Relaxed structures: Fm-3m KBr(100) on Fmmm Rb2P3(001)

2 cells of KBr(100) on 1 of Rb2P3(001), with [010] along [110]; the film is strained by +3.6% and −3.2% in the plane and +0.2% along its normal. The learned potential PET-MAD placed the film on the substrate, for up to three pairs of terminations. DFT then relaxed up to 6 Å on each side of the interface, with the rest of the substrate held and the rest of the film rigid, and the same atoms of each slab alone.

The interface (12 Br, 12 K, 24 P and 16 Rb atoms), relaxed in r2SCAN+rVV10:
64
Lattice="6.5616 0 0 0.4439 6.5465 0 0 0 61.44" pbc="T T F"
Rb 3.279 0.025 6.733
P 0.003 0.009 8.003
P 5.278 1.33 9.098
P 1.728 5.229 9.092
Rb 1.939 1.895 10.166
Rb 5.071 4.661 10.163
P 5.27 1.335 11.244
P 1.737 5.218 11.238
P 0 0 12.339
Rb 3.281 0 13.82
Rb 0.222 3.273 13.82
P 3.503 3.273 15.302
P 4.769 1.919 16.39
P 2.237 4.628 16.39
Rb 1.53 1.43 17.463
Rb 5.475 5.116 17.463
P 4.769 1.919 18.536
P 2.237 4.628 18.536
P 3.503 3.273 19.625
Rb 3.281 0 21.105
Rb 0.222 3.273 21.105
P 0 0 22.587
P 5.296 1.355 23.675
P 1.71 5.192 23.675
Rb 1.972 1.843 24.748
Rb 5.033 4.704 24.748
P 5.296 1.355 25.821
P 1.71 5.192 25.821
P 0 0 26.91
Rb 3.281 0 28.391
Rb 0.222 3.273 28.391
P 3.503 3.273 29.872
P 4.798 1.944 30.979
P 2.209 4.609 30.972
Rb 5.435 5.144 32.041
Rb 1.569 1.413 32.05
P 4.738 1.895 33.135
P 2.267 4.664 33.127
P 3.499 3.28 34.231
Rb 6.774 3.312 35.348
K 4.792 1.618 38.205
Br 5.387 4.901 38.249
K 2.134 5.005 38.233
Br 1.542 1.721 38.253
K 1.665 1.683 41.516
Br 4.944 1.653 41.492
K 5.271 4.923 41.514
Br 1.991 4.954 41.502
Br 1.718 1.665 44.777
K 4.998 1.665 44.777
K 1.939 4.939 44.777
Br 5.22 4.939 44.777
K 1.718 1.665 48.056
Br 4.998 1.665 48.056
Br 1.939 4.939 48.056
K 5.22 4.939 48.056
Br 1.713 1.663 51.329
K 5.01 1.673 51.339
K 1.952 4.946 51.339
Br 5.216 4.937 51.329
K 1.719 1.665 54.594
Br 5 1.663 54.612
Br 1.941 4.936 54.612
K 5.222 4.938 54.594

The slab of Fmmm Rb2P3(001) alone (24 P and 16 Rb atoms), relaxed in r2SCAN+rVV10:
40
Lattice="6.5616 0 0 0.4439 6.5465 0 0 0 43.2" pbc="T T F"
Rb 3.279 0.025 7.224
P 0.003 0.009 8.494
P 5.278 1.33 9.589
P 1.728 5.229 9.583
Rb 1.939 1.895 10.658
Rb 5.071 4.661 10.654
P 5.27 1.335 11.735
P 1.737 5.218 11.729
P 0 0 12.831
Rb 3.281 0 14.312
Rb 0.222 3.273 14.312
P 3.503 3.273 15.793
P 4.769 1.919 16.881
P 2.237 4.628 16.881
Rb 1.53 1.43 17.954
Rb 5.475 5.116 17.954
P 4.769 1.919 19.027
P 2.237 4.628 19.027
P 3.503 3.273 20.116
Rb 3.281 0 21.597
Rb 0.222 3.273 21.597
P 0 0 23.078
P 5.296 1.355 24.166
P 1.71 5.192 24.166
Rb 1.972 1.843 25.239
Rb 5.033 4.704 25.239
P 5.296 1.355 26.312
P 1.71 5.192 26.312
P 0 0 27.401
Rb 3.281 0 28.882
Rb 0.222 3.273 28.882
P 3.503 3.273 30.363
P 4.832 1.974 31.462
P 2.197 4.602 31.455
Rb 1.585 1.406 32.521
Rb 5.429 5.16 32.519
P 4.743 1.896 33.616
P 2.251 4.655 33.61
P 3.515 3.295 34.712
Rb 0.231 3.271 35.847

The strained slab of Fm-3m KBr(100) alone (12 Br and 12 K atoms), relaxed in r2SCAN+rVV10:
24
Lattice="6.5616 0 0 0.4439 6.5465 0 0 0 30.24" pbc="T T F"
Br 1.734 1.666 6.925
Br 5.226 4.939 6.925
K 5.01 1.662 6.95
K 1.95 4.941 6.954
K 1.723 1.665 10.197
Br 5.006 1.662 10.215
Br 1.949 4.939 10.215
K 5.234 4.933 10.197
Br 1.724 1.662 13.48
K 5.004 1.662 13.48
K 1.946 4.936 13.48
Br 5.226 4.936 13.48
K 1.724 1.662 16.758
Br 5.004 1.662 16.758
Br 1.946 4.936 16.758
K 5.226 4.936 16.758
Br 1.719 1.66 20.031
K 5.016 1.67 20.041
K 1.958 4.943 20.041
Br 5.222 4.934 20.031
K 1.725 1.661 23.296
Br 5.006 1.66 23.315
Br 1.947 4.933 23.315
K 5.228 4.935 23.296
